Relaxed structures: GaOs on amorphous SiO2

The learned potential PET-MAD made the oxide and the electrode by melting and quenching. DFT then relaxed the atoms toward forces of 0.1 eV/Å.

A periodic stack of oxide and electrode (Ga37O68Os36Si34), relaxed in r2SCAN:
175
Lattice="10.5 0 0 0 10.5 0 0 0 26.3205" pbc="T T T"
Si 3.375 0.797 0.061
Si 0.228 7.008 0.154
O 4.505 7.415 0.209
O 10.261 5.456 0.279
O 1.964 1.496 0.372
Si 3.031 8.15 0.362
O 6.992 8.547 0.384
O 6.286 2.892 0.593
Si 0.75 2.27 1.099
Si 5.887 7.613 1.078
O 4.449 1.08 1.229
O 10.328 7.97 1.403
O 6.679 6.269 1.601
Si 5.798 1.803 1.761
O 10.279 1.28 1.919
O 2.679 8.281 1.927
O 6.899 0.649 2.13
O 1.368 3.355 2.147
O 5.348 8.33 2.415
Si 10.062 8.554 2.917
O 8.486 9.057 2.909
Si 3.841 8.444 2.996
Si 6.977 5.891 3.145
O 5.398 2.477 3.198
Si 7.567 10.337 3.4
Si 10.226 0.908 3.497
O 0.345 9.88 3.491
O 8.175 4.817 3.605
O 3.812 9.885 3.695
Si 1.505 3.32 3.77
O 5.596 5.395 3.847
O 0.14 7.33 3.839
O 8.694 0.839 4.045
O 3.588 7.223 3.995
O 3.001 2.915 4.203
O 7.606 7.001 4.224
O 0.534 2.091 4.283
O 1.181 4.817 4.338
O 6.389 9.95 4.485
Si 4.51 2.491 4.573
Si 0.692 6.26 4.931
Si 8.315 5.725 5.024
Si 4.819 10.057 4.964
O 4.565 1.087 5.408
Si 5.568 5.103 5.459
O 5.083 3.581 5.63
Si 3.521 7.305 5.594
O 9.766 5.887 5.712
O 1.915 6.927 5.844
O 4.247 8.797 5.94
O 7.114 5.227 6.04
O 4.505 6.132 6.167
Ga 7.907 8.495 7.951
Ga 5.438 8.918 8.402
Ga 10.171 9.556 8.52
Ga 7.444 4.758 8.846
Ga 0.515 1.607 8.925
Ga 7.063 1.597 8.911
Ga 4.288 6.76 8.995
Ga 4.358 2.832 9.131
Ga 0.38 4.538 9.331
Ga 0.416 7.229 9.257
Os 5.019 0.468 9.671
Os 6.714 6.913 9.724
Os 8.925 3.001 9.824
Ga 2.933 9.042 9.999
Os 2.618 1.131 10.315
Os 8.819 8.287 10.394
Ga 9.008 0.614 10.615
Os 4.757 4.936 10.612
Os 2.385 6.456 10.571
Os 2.49 3.822 10.767
Os 9.025 5.791 10.819
Ga 6.661 3.341 10.998
Ga 6.368 9.026 10.978
Os 0.645 10.009 11.083
Os 0.522 2.37 11.488
Os 6.764 0.92 11.65
Os 4.403 2.416 11.948
Os 4.772 7.26 11.889
Os 0.197 7.549 11.945
Os 0.648 4.907 11.995
Os 4.338 10.208 12.038
Os 6.872 5.622 12.15
Os 8.817 3.538 12.466
Os 2.46 8.682 12.596
Os 8.479 9.274 12.621
Os 2.097 0.816 12.804
Ga 2.553 6.244 13.11
Ga 8.514 1.175 13.502
Ga 2.548 3.34 13.495
Ga 4.74 4.68 13.494
Ga 9.175 6.157 13.466
Os 6.551 2.889 13.712
Os 6.86 7.525 13.653
Os 0.278 9.656 13.684
Ga 6.201 9.981 13.779
Os 0.258 2.111 14.075
Ga 4.39 1.364 14.215
Os 0.479 4.529 14.351
Os 4.43 7.597 14.538
Ga 7.184 5.025 14.77
Os 0.858 7.419 14.836
Ga 2.947 9.647 14.89
Os 8.988 8.318 14.991
Os 2.948 5.263 15.323
Os 6.671 1.313 15.482
Os 9.335 0.71 15.829
Ga 9.331 3.233 16.027
Os 9.244 5.71 16.064
Ga 1.462 1.129 16.158
Os 6.799 7.292 16.216
Ga 5.284 9.303 16.429
Ga 3.361 3.24 16.518
Os 3.956 0.933 16.615
Ga 2.66 7.453 16.645
Ga 4.893 5.864 16.655
Ga 0.219 9.224 16.808
Ga 1.013 5.457 16.888
Ga 7.811 9.515 16.965
Ga 7.191 4.848 17.388
Ga 5.815 2.473 17.573
Ga 9.1 7.463 17.772
Ga 2.809 9.646 17.791
Ga 8.139 1.563 17.898
O 1.308 9.228 20.164
O 1.31 1.577 20.312
O 2.615 4.071 20.31
O 5.829 10.414 20.427
O 2.973 6.825 20.477
O 7.928 8.611 20.619
O 3.79 1.784 20.874
Si 2.495 8.342 20.903
Si 0.922 0.14 20.96
Si 2.387 2.602 21.01
O 3.592 9.553 20.97
O 9.817 0.079 21.098
Si 4.496 0.392 21.24
Si 2.892 5.375 21.278
Si 6.582 9.276 21.304
Si 8.854 9.451 21.711
O 5.524 8.226 21.963
O 4.198 4.922 22.21
O 1.614 5.439 22.293
O 1.687 0.129 22.422
O 1.93 8.074 22.403
O 7.517 10.078 22.423
O 1.853 2.901 22.538
O 5.045 0.629 22.762
O 9.657 8.544 22.768
Si 1.557 4.259 23.417
Si 2.091 9.355 23.375
Si 4.922 8.128 23.489
O 3.677 9.188 23.797
Si 4.267 5.13 23.868
O 4.256 6.739 23.893
O 0.137 4.313 24.197
Si 5.393 1.13 24.255
O 6.397 2.4 24.261
O 6.307 8.262 24.306
Si 9.906 8.794 24.349
O 2.852 4.502 24.409
O 0.917 9.415 24.509
O 5.502 4.645 24.839
O 3.97 1.416 24.998
O 8.65 9.633 24.954
O 9.905 7.407 25.14
O 6.174 0.103 25.237
Si 7.092 9.29 25.272
Si 6.606 3.539 25.407
O 8.144 4.142 25.393
Si 9.782 4.244 25.6
O 1.824 7.229 26.114
O 3.138 9.699 26.226
O 10.288 2.898 26.306

A periodic stack of oxide and electrode (Ga37O68Os36Si34), relaxed in r2SCAN:
175
Lattice="10.5 0 0 0 10.5 0 0 0 27.2912" pbc="T T T"
O 1.145 6.758 0.221
O 3.408 0.917 0.274
O 2.464 4.478 0.764
O 5.041 9.46 1.025
Si 6.448 8.689 1.142
O 9.801 8.456 1.277
Si 4.021 0.112 1.508
Si 0.262 7.178 1.52
O 7.592 9.768 1.486
O 9.895 5.843 1.867
O 1.434 2.254 2.047
O 9.792 0.531 2.081
O 2.761 9.81 2.149
Si 2.231 3.689 2.186
Si 9.047 9.599 2.161
O 6.318 7.542 2.317
O 4.782 1.207 2.43
O 9.657 3.202 2.72
O 1.217 7.68 2.745
Si 0.025 1.805 2.771
O 3.608 3.434 2.98
Si 10.186 4.719 3.011
O 3.768 7.485 3.026
O 1.304 4.624 3.133
Si 2.525 8.537 3.12
Si 5.256 7.874 3.493
Si 4.387 2.182 3.658
O 8.802 9.058 3.682
O 5.383 9.513 3.8
O 0.334 1.249 4.27
O 9.594 5.359 4.339
O 5.629 2.811 4.495
O 2.456 9.188 4.599
O 3.455 1.297 4.651
O 7.064 5.056 5.123
O 5.534 7.554 5.089
O 8.289 2.74 5.212
Si 8.608 8.9 5.281
Si 6.819 3.43 5.394
Si 5.642 9.195 5.4
Si 8.531 5.68 5.483
Si 3.024 10.456 5.455
O 8.607 7.308 5.707
Si 0.189 0.732 5.801
O 7.174 9.517 5.83
O 9.816 9.807 5.925
O 4.41 9.904 6.205
O 1.715 0.388 6.336
O 10.026 1.883 6.705
O 9.084 4.741 6.775
Si 8.65 2.909 6.904
O 6.884 3.164 7.021
Ga 10.364 8.761 8.325
Ga 9.786 5.315 8.477
Ga 1.394 3.379 8.625
Ga 9.13 2.357 9.302
Ga 1.828 10.47 9.375
Ga 4.696 0.943 9.625
Ga 7.402 8.731 9.745
Ga 3.906 8.908 9.674
Ga 6.093 2.979 9.835
Os 1.646 7.922 9.814
Ga 3.252 5.92 10.024
Os 9.404 7.128 9.985
Os 9.474 10.29 10.084
Os 0.888 5.117 10.357
Ga 7.315 5.609 10.357
Os 0.888 1.917 10.53
Os 7.346 0.961 10.787
Ga 3.043 3.138 11.179
Os 5.054 4.653 11.277
Os 5.63 9.666 11.323
Ga 5.272 7.174 11.492
Os 3.208 0.407 11.755
Os 0.789 9.711 11.808
Os 7.795 3.56 11.919
Ga 8.775 8.736 11.916
Os 0.714 7.112 12.006
Os 9.394 1.569 12.106
Os 2.989 8.348 12.185
Os 5.222 1.987 12.271
Os 10.346 3.976 12.286
Os 8.805 6.051 12.468
Os 2.604 5.474 12.689
Ga 1.373 1.768 12.993
Os 6.511 5.674 13.225
Ga 7.035 0.433 13.438
Os 6.929 8.22 13.456
Os 4.635 9.849 13.705
Os 4.418 3.904 13.879
Os 10.212 8.386 13.945
Os 4.528 7.143 14.018
Os 1.99 9.976 14.098
Os 9.864 0.418 14.178
Os 0.122 5.589 14.24
Ga 6.779 3.002 14.269
Os 1.973 3.738 14.322
Ga 3.705 1.574 14.466
Os 2.008 7.415 14.509
Ga 9.443 3.039 14.672
Ga 8.379 6.542 15.046
Os 8.33 9.297 15.483
Ga 5.817 5.376 15.655
Os 7.865 1.298 15.757
Ga 6.033 8.248 15.763
Ga 1.062 1.39 15.865
Ga 5.397 0.322 16.056
Os 3.601 8.944 16.069
Os 0.81 9.224 16.327
Ga 3.535 6.493 16.382
Os 0.655 3.948 16.454
Os 5.46 2.887 16.603
Ga 0.926 6.516 16.643
Ga 3.217 4.08 16.71
Ga 9.192 5.201 17.428
Os 7.306 6.842 17.405
Ga 9.416 2.469 17.457
Ga 9.502 7.992 17.628
Ga 2.486 10.287 17.804
Ga 9.699 0.036 17.868
Ga 3.817 1.79 17.996
Ga 6.408 4.653 18.017
Ga 5.049 8.034 18.042
Ga 6.847 1.366 18.098
Ga 7.387 9.407 18.231
O 10.396 3.863 20.171
O 2.205 2.847 21.011
O 4.645 1.58 21.188
O 5.773 6.338 21.158
O 0.098 1.274 21.326
Si 0.607 2.813 21.253
Si 9.885 4.827 21.426
O 8.273 4.944 21.358
O 10.309 9.003 21.358
Si 3.637 2.795 21.728
O 4.366 4.213 21.74
O 10.463 6.334 21.684
Si 7.244 6.095 21.877
O 8.12 7.453 21.942
Si 9.724 7.704 22.159
Si 10.454 10.413 22.201
Si 5.02 5.527 22.404
O 0.091 3.783 22.497
Si 4.604 0.906 22.696
O 3.888 9.959 22.812
O 1.271 10.262 23.138
O 9.072 10.427 23.088
O 3.543 2.094 23.212
O 6.473 5.428 23.2
O 3.887 6.178 23.329
O 5.985 0.981 23.528
O 9.867 8.077 23.764
Si 2.623 9.727 23.837
O 2.525 8.169 24.258
Si 8.923 9.314 24.297
O 7.473 8.623 24.52
O 10.185 2.222 24.639
Si 3.574 7.006 24.691
O 4.968 7.712 25.14
O 2.96 0.066 25.162
Si 6.11 1.116 25.157
O 7.588 1.69 25.534
Si 6.25 8.584 25.589
O 9.341 10.232 25.59
Si 9.188 1.374 25.671
O 4.824 1.97 25.673
O 2.93 6.001 25.805
O 5.882 10.147 25.791
O 2.115 2.408 25.902
Si 0.567 2.863 25.904
Si 3.336 1.367 26.04
O 0.69 4.476 26.128
O 10.005 2.073 26.945
Si 1.821 5.421 26.869
O 6.752 7.988 27.009

A periodic stack of oxide and electrode (Ga37O68Os36Si34), relaxed in r2SCAN:
175
Lattice="10.5 0 0 0 10.5 0 0 0 27.4876" pbc="T T T"
Si 2.817 5.274 0.256
O 0.624 1.96 0.439
Si 1.382 9.422 0.565
Si 0.183 6.548 0.847
O 1.304 5.37 0.86
O 0.923 7.965 1.028
O 3.753 4.457 1.317
Si 3.908 2.826 1.404
O 6.337 8.403 1.363
O 1.448 10.411 1.836
Si 1.174 1.512 1.917
O 9.542 6.5 1.981
O 5.231 2.275 2.138
O 2.583 2.265 2.153
O 6.995 0.262 2.552
Si 6.755 9.144 2.737
O 0.05 1.801 3.043
Si 6.201 1.542 3.202
O 8.16 8.443 3.262
Si 9.236 7.202 3.41
O 5.388 9.008 3.642
O 7.131 2.696 3.863
O 0.239 7.441 4.08
O 8.533 6.085 4.334
O 2.999 0.03 4.537
O 5.39 0.898 4.46
O 10.211 3.964 4.462
Si 10.359 2.345 4.57
Si 4.554 10.008 4.644
O 4.416 3.961 4.703
O 2.186 5.489 4.994
O 1.217 1.903 5.311
Si 9.345 5.065 5.296
Si 1.108 6.714 5.29
O 8.98 1.866 5.37
Si 7.614 2.817 5.425
Si 3.687 5.179 5.571
Si 2.393 0.906 5.818
O 4.349 6.637 5.802
O 8.165 4.233 6.023
O 2.034 7.846 5.982
Si 4.666 3.05 6.093
O 4.506 9.205 6.055
O 10.413 5.965 6.151
O 3.678 1.802 6.343
O 6.239 2.632 6.322
Si 3.602 7.919 6.538
O 1.866 0.022 7.014
O 4.024 4.319 6.978
Ga 0.642 3.129 8.404
Ga 1.59 10.054 8.776
Ga 3.546 8.03 8.905
Ga 0.436 7.852 9.058
Ga 3.761 1.507 9.436
Ga 6.819 6.459 9.402
Ga 8.513 8.297 9.551
Ga 8.173 4.383 9.728
Ga 4.079 5.095 9.778
Ga 0.895 5.536 9.826
Ga 9.428 1.09 10.062
Ga 5.916 9.266 10.057
Ga 5.768 2.711 10.271
Os 2.315 3.531 10.399
Os 1.414 1.138 10.697
Os 10.142 3.423 10.786
Os 3.471 9.803 10.803
Os 4.854 7.173 10.86
Os 7.938 10.087 11.254
Os 10.162 7.302 11.432
Os 6.335 4.868 11.534
Ga 2.367 7.359 11.484
Ga 0.807 9.41 11.726
Os 7.762 2.424 11.831
Os 7.542 7.324 11.844
Ga 3.559 1.789 11.977
Ga 5.672 0.303 12.053
Os 8.915 5.099 12.262
Ga 3.8 4.437 12.408
Os 1.177 5.34 12.457
Os 9.957 0.935 12.665
Ga 1.204 2.867 12.755
Os 4.109 8.75 12.984
Os 5.533 2.616 13.208
Os 2.168 0.271 13.281
Os 9.141 9.01 13.299
Os 5.49 6.446 13.381
Os 6.564 8.844 13.828
Os 7.49 0.71 13.881
Os 3.071 6.465 13.947
Os 7.14 4.471 14.024
Ga 9.119 2.768 14.081
Ga 0.476 7.373 14.081
Ga 7.99 6.876 14.418
Os 4.69 0.189 14.524
Os 9.818 5.123 14.595
Ga 3.396 2.369 14.785
Os 1.776 4.365 14.925
Os 0.849 1.798 14.994
Os 4.615 4.525 15.062
Os 2.61 8.727 15.167
Ga 0.361 9.844 15.175
Os 6.601 2.436 15.569
Ga 4.866 7.901 15.729
Os 8.575 9.133 15.831
Ga 9.055 1.088 16.217
Ga 2.645 0.532 16.329
Ga 6.503 5.367 16.405
Os 2.639 6.321 16.389
Ga 6.397 10.396 16.427
Os 8.587 3.709 16.454
Os 8.743 6.533 16.776
Os 0.516 7.771 16.875
Os 0.471 5.216 16.985
Os 4.724 1.95 17.127
Ga 0.482 2.813 17.214
Ga 6.781 7.963 17.23
Ga 3.291 4.035 17.385
Ga 2.797 8.498 17.804
Ga 6.669 3.048 18.207
Ga 4.132 0.039 18.465
Ga 8.561 4.777 18.773
Ga 10.138 6.715 18.951
O 7.955 1.3 20.437
O 10.326 2.532 20.77
O 10.441 10.331 20.964
Si 9.497 1.165 21.096
O 0.396 7.593 21.315
O 1.045 4.896 21.508
O 6.326 10.391 21.948
Si 7.284 1.209 21.978
Si 0.22 3.553 21.971
Si 0.16 9.078 22.015
Si 1.037 6.363 22.228
O 8.825 1.185 22.593
O 2.517 6.875 22.654
O 9.419 4.104 22.808
O 9.242 8.978 22.774
O 6.472 2.28 22.914
O 4.203 8.907 22.89
O 1.061 2.628 23.02
O 1.496 9.255 22.959
Si 5.58 9.681 23.225
Si 2.78 8.304 23.403
O 0.138 6.246 23.577
O 6.741 8.673 23.786
Si 9.79 4.971 24.145
Si 8.316 9.029 24.088
O 5.192 0.408 24.228
Si 5.793 1.929 24.371
Si 0.926 2.619 24.642
O 4.719 3.044 24.814
O 8.306 10.481 24.772
O 0.292 4.064 25.049
O 8.514 5.474 24.997
O 2.844 8.066 25.004
O 8.997 8.033 25.127
O 10.485 1.498 25.296
O 2.354 2.248 25.258
O 6.804 1.864 25.635
Si 3.56 3.035 25.952
Si 8.643 6.748 26.012
Si 7.669 0.594 26.124
O 2.992 4.502 26.322
O 5.056 8.268 26.414
Si 3.475 8.094 26.504
Si 10.327 1.055 26.841
O 7.317 7.115 26.839
O 6.92 9.878 26.843
O 9.919 6.441 26.927
O 0.31 10.016 26.991
O 8.755 1.15 27.168
Si 6.419 8.41 27.248
O 4.001 2.312 27.337
O 2.822 9.325 27.323
O 3.259 6.774 27.399

A periodic stack of oxide and electrode (Ga37O68Os36Si34), relaxed in r2SCAN:
175
Lattice="10.5 0 0 0 10.5 0 0 0 26.6639" pbc="T T T"
Si 6.789 4.294 0.123
O 5.519 5.294 0.067
Si 3.977 5.708 0.353
O 2.093 2.335 0.644
O 10.035 3.106 0.634
O 8.149 5.034 0.59
O 8.018 9.799 0.967
O 6.565 3.079 1.173
O 0.148 5.633 1.179
O 3.814 7.099 1.174
Si 2.818 8.371 1.195
Si 9.496 4.493 1.296
O 3.351 4.569 1.304
Si 2.96 3.09 1.775
O 1.373 7.923 1.771
O 9.216 7.684 1.946
O 4.299 2.22 2.005
Si 0.149 6.948 2.136
O 3.45 9.531 2.12
Si 8.549 9.099 2.328
Si 5.79 2.61 2.513
O 9.203 4.324 2.89
O 2.005 3.257 3.068
O 9.716 9.864 3.154
O 6.645 1.439 3.288
O 7.245 9.036 3.28
O 5.6 3.798 3.618
O 6.515 6.509 3.642
O 0.179 6.391 3.672
Si 3.723 9.715 3.687
O 10.383 1.738 3.753
O 4.157 0.719 4.108
Si 6.311 8.066 4.146
Si 1.031 2.774 4.248
Si 9.823 5.101 4.188
O 4.807 8.62 4.174
Si 9.871 0.352 4.422
O 2.316 9.596 4.487
Si 7.087 1.278 4.874
O 0.324 4.063 4.932
O 8.437 0.491 5.11
Si 5.813 3.648 5.228
O 8.613 5.571 5.159
Si 7.098 6.127 5.152
O 1.907 1.887 5.271
O 7.187 2.797 5.439
Si 1.933 0.272 5.563
Si 4.471 1.13 5.671
O 6.913 7.687 5.652
O 0.343 10.422 5.676
O 5.975 0.53 5.816
O 4.583 2.753 5.823
O 6.069 5.098 5.878
O 3.3 0.356 6.524
Ga 2.212 5.74 8.593
Ga 2.658 3.41 8.855
Ga 1.502 9.228 8.947
Ga 6.55 3.505 9.136
Ga 7.929 8.872 9.094
Ga 2.946 0.68 9.217
Ga 4.007 7.562 9.172
Ga 9.935 6.253 9.409
Ga 10.384 3.242 9.538
Ga 6.103 0.574 9.756
Ga 6.418 6.192 9.803
Os 4.533 2.451 10.072
Ga 10.132 0.653 10.327
Os 10.024 8.64 10.327
Os 8.418 4.575 10.405
Os 5.865 8.68 10.404
Os 1.695 7.187 10.511
Os 4.098 5.214 10.576
Os 1.706 2.104 11.092
Ga 1.751 4.764 11.31
Os 3.985 0.024 11.415
Ga 8.206 2.291 11.454
Os 7.923 10.358 11.455
Ga 7.9 7.708 11.619
Os 6.121 4.009 11.739
Os 3.726 7.961 11.744
Ga 1.51 9.934 11.816
Os 10.214 3.793 12.119
Os 10.033 6.444 12.055
Os 5.807 1.539 12.358
Os 3.696 3.208 12.374
Os 5.68 6.629 12.376
Ga 9.716 9.151 12.859
Os 10.379 1.158 12.968
Os 7.957 5.241 13.047
Os 5.907 9.293 13.012
Os 3.445 5.541 13.168
Os 1.57 7.522 13.218
Os 2.443 1.438 13.541
Os 3.291 9.507 13.715
Ga 7.732 0.648 13.861
Ga 0.895 5.165 13.986
Ga 9.07 3.157 14.21
Os 6.59 3.007 14.338
Os 7.15 7.435 14.364
Os 5.61 5.283 14.452
Os 9.631 7.099 14.534
Os 4.883 0.88 14.741
Os 0.911 9.538 14.765
Os 3.83 3.339 15.022
Ga 3.73 7.254 15.023
Os 0.932 2.9 15.05
Ga 10.001 0.939 15.632
Ga 8.582 9.206 15.611
Ga 7.761 5.128 15.842
Ga 5.837 9.348 15.764
Ga 1.13 7.476 16.132
Ga 2.692 1.354 16.225
Os 7.55 1.049 16.366
Ga 2.157 4.653 16.447
Os 3.198 9.425 16.39
Os 10.155 5.327 16.458
Os 5.95 6.884 16.551
Ga 5.577 2.481 16.686
Ga 9.166 3.039 16.921
Ga 4.616 4.884 17.016
Ga 8.462 7.223 17.288
Ga 1.052 10.009 17.412
Os 3.162 6.907 17.47
Ga 9.11 9.986 17.947
Ga 4.924 8.533 18.168
Ga 6.378 0.036 18.259
Ga 1.03 6.054 18.37
O 4.169 4.046 19.631
O 6.73 3.447 20.613
O 1.872 2.392 20.664
O 9.577 3.401 20.678
Si 2.963 3.659 20.719
O 1.648 4.698 20.825
Si 5.303 4.224 20.861
O 8.204 1.24 21.084
Si 0.639 3.41 21.187
O 9.656 9.355 21.154
Si 8.117 2.857 21.269
O 5.644 5.762 21.269
O 7.869 7.184 21.45
O 4.138 3.628 21.909
Si 8.956 0.128 21.973
Si 8.83 8.291 22.118
Si 6.594 6.59 22.288
O 0.522 3.248 22.79
O 7.958 3.151 22.848
O 7.988 9.572 22.79
O 9.944 0.846 23.034
O 5.947 7.87 23.035
O 9.707 7.548 23.253
O 7.087 5.573 23.438
O 1.446 5.507 23.51
Si 0.461 4.32 23.98
Si 7.892 4.293 23.991
O 2.576 7.79 24.004
O 4.325 9.765 24.131
O 9.423 4.726 24.289
Si 5.636 8.757 24.354
Si 10.21 0.431 24.586
O 0.385 9.466 24.587
Si 1.986 6.452 24.688
Si 10.157 8.025 24.748
Si 3.453 8.694 25.011
O 7.117 3.734 25.29
O 6.691 9.533 25.254
O 8.823 0.397 25.405
O 0.642 1.414 25.413
O 1.118 3.866 25.371
O 4.798 7.8 25.389
O 0.635 6.963 25.453
O 3.06 5.781 25.676
O 8.873 8.233 25.696
Si 8.082 9.612 26.031
Si 0.821 2.667 26.398
O 2.667 9.034 26.377

A periodic stack of oxide and electrode (Ga37O68Os36Si34), relaxed in r2SCAN:
175
Lattice="10.5 0 0 0 10.5 0 0 0 27.4376" pbc="T T T"
O 5.279 4.752 0.075
Si 0.299 6.426 0.24
O 0.952 2.139 0.427
Si 0.011 3.48 0.59
O 4.148 8.388 0.671
O 6.96 9.89 0.759
O 0.527 4.968 0.928
O 0.463 10.084 0.966
O 10.342 7.523 1.349
Si 5.181 5.469 1.505
O 3.689 6.069 1.717
O 6.421 6.583 1.651
O 9.415 3.223 1.772
Si 3.521 7.682 1.971
Si 0.557 8.833 2.002
O 5.912 1.138 2.228
Si 7.054 10.436 2.246
O 2.07 8.321 2.277
O 8.542 0.516 2.548
O 5.766 4.655 2.834
O 8.435 5.344 3.079
Si 6.908 5.857 3.06
Si 9.22 3.933 3.218
O 4.421 7.957 3.255
O 6.778 9.267 3.357
O 10.361 9.369 3.387
Si 5.095 1.405 3.576
Si 9.637 0.297 3.737
O 0.336 1.425 3.897
O 3.743 2.248 3.908
O 0.179 4.047 3.957
Si 5.738 8.239 4.116
O 4.662 10.432 4.098
O 8.342 3.001 4.197
O 6.603 6.858 4.292
O 6.168 1.948 4.645
Si 0.537 2.744 4.874
O 8.765 0.53 5.12
Si 3.32 2.093 5.511
Si 8.544 2.108 5.552
O 1.95 2.888 5.612
O 5.125 8.597 5.625
Si 4.59 10.128 5.703
O 3.208 0.504 6
O 9.981 2.618 6.114
Si 5.945 1.941 6.255
O 4.527 2.739 6.444
O 5.699 0.381 6.637
O 7.422 2.409 6.696
Ga 0.455 4.501 8.875
Ga 7.523 6.441 9.033
Ga 0.307 6.945 8.999
Ga 10.497 9.801 8.962
Ga 10.26 1.768 9.092
Ga 7.648 10.069 9.301
Ga 8.416 4.036 9.411
Ga 3.54 4.376 9.43
Ga 3.692 1.592 9.454
Ga 3.53 9.568 9.566
Ga 5.997 2.95 9.814
Os 1.75 2.834 10.181
Os 8.978 8.223 10.317
Os 8.08 1.685 10.432
Os 5.49 5.364 10.545
Ga 3.524 6.937 10.537
Os 1.519 8.52 10.493
Os 5.534 0.338 10.574
Ga 6.227 8.361 10.6
Ga 1.708 0.524 11.329
Ga 1.469 4.971 11.398
Ga 7.602 6.238 11.524
Ga 10.218 2.563 11.691
Os 4.154 3.05 11.723
Ga 10.144 6.483 11.721
Os 8.123 3.956 12
Os 3.973 9.143 12.107
Os 8.696 0.207 12.262
Os 6.454 1.992 12.386
Os 0.148 9.058 12.522
Os 3.565 5.352 12.705
Os 5.583 7.259 12.79
Os 8.233 8.209 12.85
Ga 2.113 7.311 13.016
Ga 4.137 1.017 13.108
Os 1.857 3.124 13.108
Os 6.343 9.871 13.127
Os 5.881 4.426 13.151
Os 0.313 0.869 13.591
Os 10.053 4.647 13.645
Os 2.384 9.693 13.8
Os 8.705 2.296 13.981
Os 7.79 5.887 14.196
Os 10.229 7.137 14.272
Os 3.98 3.491 14.562
Os 1.868 5.221 14.765
Ga 6.648 1.141 14.932
Ga 4.496 6.226 14.934
Os 8.642 9.912 14.867
Os 2.534 1.42 15.124
Os 6.543 8.04 15.087
Ga 4.596 9.898 15.24
Os 0.494 2.98 15.349
Os 6.43 3.825 15.471
Os 2.385 7.99 15.642
Ga 0.57 9.817 15.734
Ga 8.855 4.195 15.962
Ga 8.675 7.832 16.355
Ga 9.346 1.342 16.467
Os 4.825 1.783 16.545
Os 6.844 5.949 16.698
Ga 0.496 6.806 16.675
Os 2.718 3.549 16.85
Os 4.794 7.906 16.927
Ga 3.018 5.983 17.245
Ga 7.153 1.968 17.482
Ga 0.454 4.245 17.612
Ga 5.085 4.042 17.735
Ga 2.764 9.356 17.716
Ga 5.442 10.153 17.733
Ga 2.525 1.3 17.765
Ga 8.871 5.793 18.083
Ga 5.367 6.352 18.8
O 8.374 4.59 20.284
O 0.279 5.942 20.636
O 0.325 3.193 20.672
Si 9.944 4.542 20.889
O 1.494 0.772 21.594
O 1.532 8.407 21.637
Si 7.794 4.937 21.826
Si 0.968 6.845 21.849
Si 0.607 2.137 21.898
O 7.694 6.552 21.943
O 8.643 8.994 21.951
O 9.612 1.414 22.103
O 6.472 4.217 22.398
O 9.276 4.492 22.433
O 2.107 5.796 22.371
Si 1.409 9.857 22.45
Si 9.105 10.43 22.637
Si 8.694 7.553 22.747
O 10.231 7.057 22.85
O 1.389 3.167 22.99
O 3.903 3.957 23.209
Si 2.357 4.489 23.337
O 0.001 9.909 23.301
O 7.718 0.231 23.387
Si 5.465 3.673 23.578
O 2.476 10.046 23.649
O 5.805 2.083 23.811
O 8.234 7.451 24.29
Si 7.091 1.29 24.409
O 8.289 2.349 24.733
O 2.117 5.231 24.804
O 1.594 8.021 24.935
O 5.789 4.417 24.964
Si 2.05 9.596 25.154
Si 2.309 6.674 25.555
O 3.884 7.037 25.736
O 6.819 0.465 25.78
O 1.007 0.102 25.922
Si 8.401 7.137 25.866
O 3.407 9.635 26.017
O 5.847 8.631 26.139
Si 8.646 2.578 26.29
O 7.303 6.02 26.305
Si 6.465 4.639 26.408
O 9.792 6.507 26.415
O 9.838 3.628 26.549
Si 4.322 8.401 26.513
O 8.341 8.651 26.473
Si 7.035 9.594 26.637
O 9.253 1.166 26.921
O 7.319 3.324 26.883
O 1.771 6.692 27.081
Si 0.316 0.727 27.269
